Relaxed structures: P63/mmc Hf3Al3C5(0001) on Pm-3m LaCd(100)

5 cells of Hf3Al3C5(0001) on 3 of LaCd(100), with [1-100] along [011]; the film is strained by +0.0% and −3.7% in the plane and +1.2% along its normal. The learned potential PET-MAD placed the film on the substrate, for up to three pairs of terminations. DFT then relaxed up to 6 Å on each side of the interface, with the rest of the substrate held and the rest of the film rigid, and the same atoms of each slab alone.

The interface (15 Al, 25 C, 9 Cd, 15 Hf and 9 La atoms), relaxed in r2SCAN+rVV10:
73
Lattice="3.9053 3.9053 0 -7.8105 3.9053 0 0 0 38.4" pbc="T T F"
La -3.904 3.9 7.522
La 0.001 3.9 7.522
La -3.904 7.806 7.522
Cd -1.951 1.95 9.273
Cd -5.856 5.855 9.273
Cd -1.951 5.855 9.273
La -0.001 0.002 11.292
La -3.906 3.907 11.292
La -0.001 3.907 11.292
Cd -1.945 1.97 13.174
Cd -5.753 5.782 13.169
Cd -2.023 5.975 13.17
La 0.007 3.923 14.581
La -4.088 4.22 15.543
La -3.6 7.643 15.531
Cd -1.915 2.004 16.51
Cd 1.517 2.528 16.799
Cd -1.391 5.432 16.798
Al -3.726 2.555 18.821
Al -0.617 3.307 18.812
Al 2.536 4.103 18.821
Al -6.061 4.783 18.811
Al -3.051 5.676 18.805
C -1.923 2.003 19.64
C 1.201 2.777 19.639
C -1.149 5.127 19.639
C -4.268 4.331 19.668
C -3.5 7.469 19.667
Hf -0.08 1.494 21.122
Hf -5.554 3.046 21.121
Hf -2.429 3.843 21.121
Hf 0.697 4.621 21.115
Hf -4.782 6.179 21.122
C -3.741 2.523 22.398
C -0.619 3.307 22.397
C 2.503 4.09 22.398
C -6.089 4.866 22.401
C -2.965 5.646 22.401
Hf -1.924 2.004 23.767
Hf 1.2 2.784 23.768
Hf -4.269 4.346 23.77
Hf -1.143 5.128 23.768
Hf -3.487 7.47 23.77
C -0.102 1.483 25.117
C -5.57 3.045 25.117
C -2.446 3.826 25.117
C 0.679 4.607 25.117
C -4.789 6.169 25.117
Hf -3.758 2.515 26.425
Hf -0.634 3.296 26.425
Hf 2.491 4.077 26.425
Hf -6.101 4.858 26.425
Hf -2.977 5.639 26.425
C -1.93 2.002 27.821
C 1.194 2.783 27.821
C -4.273 4.345 27.821
C -1.149 5.126 27.821
C -3.492 7.469 27.821
Al -0.112 1.477 28.742
Al -5.58 3.04 28.742
Al -2.456 3.821 28.742
Al 0.669 4.602 28.742
Al -4.799 6.164 28.742
C -0.125 1.469 30.7
C -5.592 3.031 30.7
C -2.468 3.812 30.7
C 0.656 4.593 30.7
C -4.811 6.155 30.7
Al -1.924 2.014 30.954
Al 1.2 2.795 30.954
Al -4.267 4.357 30.954
Al -1.143 5.138 30.954
Al -3.486 7.481 30.954

The strained slab of P63/mmc Hf3Al3C5(0001) alone (15 Al, 25 C and 15 Hf atoms), relaxed in r2SCAN+rVV10:
55
Lattice="3.9053 3.9053 0 -7.8105 3.9053 0 0 0 25.6" pbc="T T F"
Al -3.732 2.539 6.74
Al -0.608 3.322 6.741
Al 2.516 4.102 6.742
Al -6.075 4.883 6.742
Al -2.949 5.664 6.741
C -1.92 2.01 7.454
C 1.204 2.791 7.455
C -4.263 4.353 7.454
C -1.139 5.134 7.46
C -3.482 7.477 7.454
Hf -0.076 1.507 9.015
Hf -5.543 3.068 9.015
Hf -2.419 3.85 9.015
Hf 0.704 4.631 9.015
Hf -4.763 6.193 9.015
C -3.737 2.533 10.262
C -0.613 3.314 10.261
C 2.512 4.095 10.261
C -6.08 4.877 10.261
C -2.956 5.657 10.261
Hf -1.92 2.009 11.638
Hf 1.205 2.79 11.639
Hf -4.263 4.352 11.638
Hf -1.139 5.133 11.639
Hf -3.482 7.476 11.638
C -0.099 1.488 12.982
C -5.567 3.05 12.982
C -2.442 3.831 12.982
C 0.682 4.612 12.982
C -4.785 6.175 12.982
Hf -3.755 2.521 14.29
Hf -0.63 3.302 14.29
Hf 2.494 4.083 14.29
Hf -6.098 4.864 14.29
Hf -2.974 5.645 14.29
C -1.927 2.007 15.686
C 1.197 2.789 15.686
C -4.27 4.351 15.686
C -1.146 5.132 15.686
C -3.489 7.475 15.686
Al -0.109 1.483 16.607
Al -5.577 3.045 16.607
Al -2.452 3.826 16.607
Al 0.672 4.607 16.607
Al -4.795 6.169 16.607
C -0.122 1.474 18.565
C -5.589 3.037 18.565
C -2.465 3.818 18.565
C 0.66 4.599 18.565
C -4.808 6.161 18.565
Al -1.921 2.019 18.819
Al 1.203 2.8 18.819
Al -4.264 4.362 18.819
Al -1.14 5.143 18.819
Al -3.483 7.486 18.819

The interface (15 Al, 25 C, 9 Cd, 15 Hf and 9 La atoms), relaxed in r2SCAN+rVV10:
73
Lattice="3.9053 3.9053 0 -7.8105 3.9053 0 0 0 38.4" pbc="T T F"
Cd -1.948 1.944 6.973
Cd -5.853 5.85 6.973
Cd -1.948 5.85 6.973
La -3.903 3.897 8.793
La 0.003 3.897 8.793
La -3.903 7.803 8.793
Cd -1.945 1.954 10.751
Cd -5.851 5.86 10.751
Cd -1.945 5.86 10.751
La -3.868 3.92 12.706
La 0.016 3.944 12.713
La -3.926 7.782 12.681
Cd 1.889 1.892 14.526
Cd -1.907 2.027 14.612
Cd -1.876 5.907 14.616
La 0.175 3.921 16.643
La -3.907 4.097 16.664
La -4.002 7.698 16.66
Al -6.578 5.136 19.215
Al -4.326 2.577 19.3
Al -1.311 3.472 19.305
Al 1.938 4.321 19.267
Al -3.481 5.841 19.273
C -4.038 7.674 20.008
C 0.601 2.998 20.068
C -4.806 4.497 20.055
C -2.514 2.167 20.216
C -1.731 5.289 20.217
Hf -0.672 1.676 21.575
Hf -6.125 3.226 21.573
Hf -3.017 4.004 21.595
Hf 0.106 4.785 21.596
Hf -5.35 6.36 21.572
C -6.655 5.055 22.846
C -4.333 2.702 22.887
C -1.199 3.471 22.887
C 1.941 4.256 22.864
C -3.549 5.841 22.861
Hf -2.502 2.179 24.24
Hf 0.622 2.961 24.233
Hf -4.846 4.523 24.232
Hf -1.722 5.304 24.241
Hf -4.065 7.647 24.227
C -0.68 1.66 25.584
C -6.147 3.222 25.584
C -3.023 4.003 25.584
C 0.101 4.784 25.584
C -5.366 6.346 25.584
Hf -4.335 2.692 26.892
Hf -1.211 3.473 26.892
Hf 1.913 4.254 26.892
Hf -6.678 5.035 26.892
Hf -3.554 5.816 26.892
C -2.508 2.179 28.289
C 0.616 2.96 28.289
C 3.741 3.741 28.289
C -4.851 4.522 28.289
C -1.727 5.303 28.289
Al -0.69 1.654 29.21
Al 2.434 2.435 29.21
Al -6.157 3.216 29.21
Al -3.033 3.997 29.21
Al 0.091 4.778 29.21
C -0.702 1.646 31.168
C 2.422 2.427 31.168
C -6.17 3.208 31.168
C -3.045 3.989 31.168
C 0.079 4.77 31.168
Al -2.502 2.19 31.422
Al 0.623 2.971 31.422
Al 3.747 3.753 31.422
Al -4.845 4.534 31.422
Al -1.72 5.315 31.422

The interface (15 Al, 25 C, 9 Cd, 15 Hf and 9 La atoms), relaxed in r2SCAN+rVV10:
73
Lattice="3.9053 3.9053 0 -7.8105 3.9053 0 0 0 38.4" pbc="T T F"
Cd -1.948 1.944 7.303
Cd -5.853 5.85 7.303
Cd -1.948 5.85 7.303
La -3.903 3.897 9.123
La 0.003 3.897 9.123
La -3.903 7.803 9.123
Cd -1.945 1.954 11.082
Cd -5.851 5.86 11.082
Cd -1.945 5.86 11.082
La -7.774 3.915 13.089
La -3.873 3.899 13.053
La 0.005 3.967 13.068
Cd 1.97 2.016 14.964
Cd -1.918 5.89 15.048
Cd -1.887 1.974 15.051
La -3.866 3.946 16.827
La 0.035 3.981 16.961
La -7.737 3.931 17.067
Al -1.49 5.942 18.962
Al -2.135 2.717 19.053
C -0.308 2.323 19.335
C -5.843 3.866 19.287
C -2.756 4.55 19.259
C 0.345 5.384 19.264
C 2.833 3.159 19.39
Al -4.539 5.232 19.461
Al 1.026 3.634 19.679
Al 0.239 0.574 19.817
Al -2.628 4.622 21.297
Al 0.371 5.546 21.309
Al -0.459 2.392 21.386
Al 2.795 3.052 21.435
Al -5.714 3.77 21.353
C 0.22 0.524 22.01
C 0.953 3.67 22.016
C -4.467 5.155 22.088
C -2.196 2.856 22.186
C -1.385 5.939 22.186
Hf -1.671 1.019 23.645
Hf 1.471 1.772 23.641
Hf -3.196 6.453 23.647
Hf -3.983 3.348 23.653
Hf -0.879 4.146 23.65
C -0.338 2.32 24.882
C 2.786 3.101 24.882
C -5.806 3.882 24.882
C -2.681 4.663 24.882
C 0.443 5.444 24.882
Hf 0.188 0.501 26.255
Hf -2.155 2.844 26.255
Hf 0.969 3.626 26.255
Hf -4.498 5.188 26.255
Hf -1.374 5.969 26.255
C -1.631 1.027 27.627
C 1.494 1.808 27.627
C -3.974 3.37 27.627
C -0.85 4.151 27.627
C -3.193 6.494 27.627
Hf -0.315 2.342 28.858
Hf 2.809 3.123 28.858
Hf -5.782 3.904 28.858
Hf -2.658 4.686 28.858
Hf 0.466 5.467 28.858
C 0.192 0.504 30.489
C -2.151 2.847 30.489
C 0.973 3.628 30.489
C -4.495 5.19 30.489
C -1.37 5.971 30.489
Al -1.617 1.038 31.1
Al 1.507 1.819 31.1
Al -3.96 3.381 31.1
Al -0.836 4.162 31.1
Al -3.179 6.505 31.1

The strained slab of P63/mmc Hf3Al3C5(0001) alone (15 Al, 25 C and 15 Hf atoms), relaxed in r2SCAN+rVV10:
55
Lattice="3.9053 3.9053 0 -7.8105 3.9053 0 0 0 25.6" pbc="T T F"
Al 0.215 0.532 6.788
Al -2.128 2.875 6.788
Al 0.996 3.656 6.788
Al -4.471 5.218 6.788
Al -1.347 6 6.788
C -0.334 2.329 7.029
C 2.79 3.11 7.029
C -5.802 3.891 7.029
C -2.677 4.672 7.029
C 0.447 5.453 7.029
Al -0.324 2.34 8.995
Al 2.801 3.121 8.995
Al -5.791 3.902 8.995
Al -2.667 4.683 8.995
Al 0.457 5.464 8.995
C 0.2 0.521 9.897
C -2.143 2.864 9.897
C 0.982 3.645 9.897
C -4.486 5.207 9.897
C -1.362 5.989 9.897
Hf -1.628 1.031 11.307
Hf 1.496 1.812 11.307
Hf -3.971 3.374 11.307
Hf -0.847 4.155 11.307
Hf -3.19 6.498 11.307
C -0.317 2.344 12.609
C 2.808 3.125 12.609
C -5.784 3.906 12.609
C -2.66 4.687 12.609
C 0.465 5.468 12.609
Hf 0.21 0.526 13.982
Hf -2.134 2.869 13.982
Hf 0.991 3.65 13.982
Hf -4.477 5.212 13.982
Hf -1.353 5.993 13.982
C -1.609 1.051 15.354
C 1.515 1.832 15.354
C -3.952 3.394 15.354
C -0.828 4.175 15.354
C -3.171 6.519 15.354
Hf -0.293 2.367 16.585
Hf 2.831 3.148 16.585
Hf -5.761 3.929 16.585
Hf -2.637 4.71 16.585
Hf 0.488 5.491 16.585
C 0.213 0.528 18.216
C -2.13 2.871 18.216
C 0.995 3.652 18.216
C -4.473 5.215 18.216
C -1.349 5.996 18.216
Al -1.595 1.062 18.827
Al 1.529 1.843 18.827
Al -3.938 3.405 18.827
Al -0.814 4.186 18.827
Al -3.157 6.529 18.827
